Relaxed point defects in Y2C3N6 (C2/m)

Each is one defect in a periodic cell, named by the atoms that it adds and removes. Nearby atoms may have rearranged, and its site needn't be the most stable one. Unless it was free, the lattice is the bulk crystal's, which may come from another functional.

One interstitial C atom (C19N36Y12), relaxed in r2SCAN with the lattice free:
67
Lattice="6.6852 5.573 5.1772 -6.6852 5.573 -5.1771 -1.0853 -0.0001 10.4443" pbc="T T T"
N -6.668 5.581 -3.951
Y -5.104 5.581 -2.21
N -2.744 5.581 -1.678
C -2.361 1.929 -0.467
C -2.566 5.581 -0.456
C -2.361 9.233 -0.467
C -4.812 3.711 0.535
C -4.812 7.451 0.535
N -2.282 1.9 0.74
N -2.402 5.581 0.744
N -2.282 9.262 0.74
N 0.06 3.858 1.185
N 0.06 7.304 1.185
N -7.214 5.581 1.281
N -4.677 3.706 1.765
N -4.677 7.456 1.765
Y -2.212 3.725 2.273
Y -2.212 7.438 2.273
Y 1.664 3.712 2.998
Y -5.649 5.581 3.006
Y 1.664 7.45 2.998
N 4.202 3.638 3.478
N -3.186 5.581 3.47
N 4.202 7.524 3.478
N -0.563 3.731 3.944
N -0.563 7.432 3.944
N 1.779 1.876 4.506
N 1.867 5.581 4.467
N 1.779 9.286 4.507
C -3.08 5.581 4.699
C -0.541 3.656 5.175
C 6.662 5.581 5.181
C -0.541 7.506 5.175
C 1.973 5.581 5.67
N -3.019 5.581 5.901
N -2.909 1.89 5.952
N -2.909 9.272 5.952
N -0.509 3.587 6.39
N -0.509 7.575 6.39
N -5.267 3.712 6.946
N 2.132 5.581 6.893
N -5.267 7.45 6.946
Y -2.698 3.851 7.448
Y 4.536 5.581 7.449
Y -2.698 7.311 7.448
Y 1.078 3.845 8.152
Y 1.078 7.317 8.152
C -0.947 5.581 8.435
N 3.575 3.716 8.688
N 3.575 7.446 8.688
N -1.096 4.322 9.215
N 6.095 5.581 9.19
N -1.096 6.84 9.215
N 1.118 1.95 9.692
N 1.118 9.212 9.692
N 1.49 5.581 9.783
C 3.699 3.706 9.925
C 3.699 7.456 9.925
C 6.126 5.581 10.412
C -1.034 4.111 10.459
C -1.034 7.051 10.459
C 1.25 1.916 10.895
C 1.25 9.246 10.895
C 1.489 5.581 10.984
N 1.515 5.581 12.226
Y 3.979 5.581 12.658
N 5.536 5.581 14.403
